Relaxed surfaces of BaGeP2O8 (C2/m)

Miller indices refer to the conventional cell with roughly a = 8.0 Å, b = 5.1 Å, c = 7.8 Å, beta = 95.0°. A slab's termination, or an adsorbate's site, needn't be the most stable one. Unless it was free, the lattice is the bulk crystal's, which may come from another functional.

A (001) slab (4 Ba, 4 Ge, 32 O and 8 P atoms), relaxed in r2SCAN:
48
Lattice="5.0914 0 0 0 7.9785 0 0 0 31.2107" pbc="T T F"
Ba 0 7.947 8.277
O 2.546 6.98 8.729
O 0 2.344 8.897
P 0 3.074 10.226
P 2.546 7.234 10.24
O 1.245 3.985 10.323
O 3.846 3.985 10.323
O 1.284 0.12 10.496
O 3.808 0.12 10.496
O 2.546 6.065 11.182
O 0 2.154 11.463
Ge 2.546 4.259 11.608
Ge 0 0.393 11.889
O 2.546 2.491 12.14
O 0 6.565 12.129
O 1.27 4.606 13
O 3.821 4.606 13
O 1.296 0.613 13.21
O 3.795 0.613 13.21
P 0 5.475 13.198
P 2.546 1.545 13.325
O 0 5.969 14.635
O 2.546 2.131 14.714
Ba 2.546 4.724 15.498
Ba 0 0.633 15.713
O 0 3.226 16.497
O 2.546 7.366 16.576
P 0 3.812 17.885
O 1.25 4.744 18
O 3.842 4.744 18
P 2.546 7.86 18.013
O 1.276 0.751 18.211
O 3.816 0.751 18.211
O 0 2.865 19.07
O 2.546 6.771 19.081
Ge 2.546 4.964 19.322
Ge 0 1.098 19.603
O 2.546 3.203 19.747
O 0 7.27 20.029
O 1.262 5.236 20.714
O 3.829 5.236 20.714
O 1.301 1.372 20.887
O 3.791 1.372 20.887
P 2.546 2.283 20.985
P 0 6.102 20.971
O 2.546 3.013 22.314
O 0 6.355 22.482
Ba 2.546 5.389 22.934

A (11-2) slab (6 Ba, 6 Ge, 48 O and 12 P atoms), relaxed in r2SCAN with the first 24 atoms held:
72
Lattice="4.7323 0 0 -1.3218 11.2639 0 0 0 33.0722" pbc="T T F"
O 2.204 0.39 13.772
O 1.24 5.604 13.962
O 2.186 7.799 14.685
O 2.778 10.374 14.724
P 1.338 10.899 15.002
Ba 1.993 3.131 15.068
P 1.327 6.626 15.134
Ge 3.699 8.763 15.068
O -0.112 7.151 15.412
O 0.479 9.726 15.451
O 2.746 0.657 16.174
O 1.783 5.871 16.364
O 4.198 3.521 16.708
O 3.234 8.735 16.898
O -0.553 10.929 17.621
O 1.361 2.241 17.66
P -0.079 2.766 17.938
Ge 2.282 0.629 18.004
Ba 3.987 6.261 18.004
P 3.321 9.756 18.07
O 1.881 10.281 18.348
O 3.794 1.593 18.387
O 0.008 3.787 19.11
O -0.956 9.001 19.3
O 1.647 5.749 8.023
O 0.649 10.471 8.263
O 2.982 1.501 8.634
O 3.435 4.071 8.706
P 2.05 4.721 9.024
P 2.057 0.371 9.212
Ba 1.409 8.185 9.234
Ge 4.297 2.558 9.298
O 1.103 3.519 9.251
O 0.621 1.024 9.409
O 2.244 5.513 10.372
O 1.164 11.165 10.609
O 3.64 8.476 10.796
O 3.896 2.496 11.06
O 0.223 4.619 11.746
O 0.797 7.221 11.764
Ba 0.048 0.027 12.09
Ge 1.726 5.606 12.134
P -0.643 7.749 12.056
P 4.071 3.494 12.251
O 3.232 6.585 12.519
O 2.659 4.026 12.59
O -0.565 8.783 13.213
O -0.169 2.7 13.434
O 1.417 6.692 19.638
O 1.813 0.609 19.859
O 3.322 5.366 20.482
O 2.748 2.807 20.553
P 1.91 5.898 20.821
Ge 4.255 3.785 20.938
P 1.891 1.643 21.016
Ba 1.2 9.365 20.982
O 0.451 2.171 21.308
O 1.025 4.773 21.326
O 2.085 6.896 22.012
O 2.34 0.916 22.277
O 3.494 9.491 22.463
O 3.737 3.878 22.7
O 0.627 8.368 23.663
Ba 4.572 1.207 23.838
O 0.145 5.873 23.821
Ge 1.684 6.834 23.774
P -0.809 9.021 23.86
P 3.931 4.671 24.048
O 2.546 5.321 24.367
O 2.999 7.891 24.438
O -0.722 10.185 24.809
O -0.399 3.642 25.049
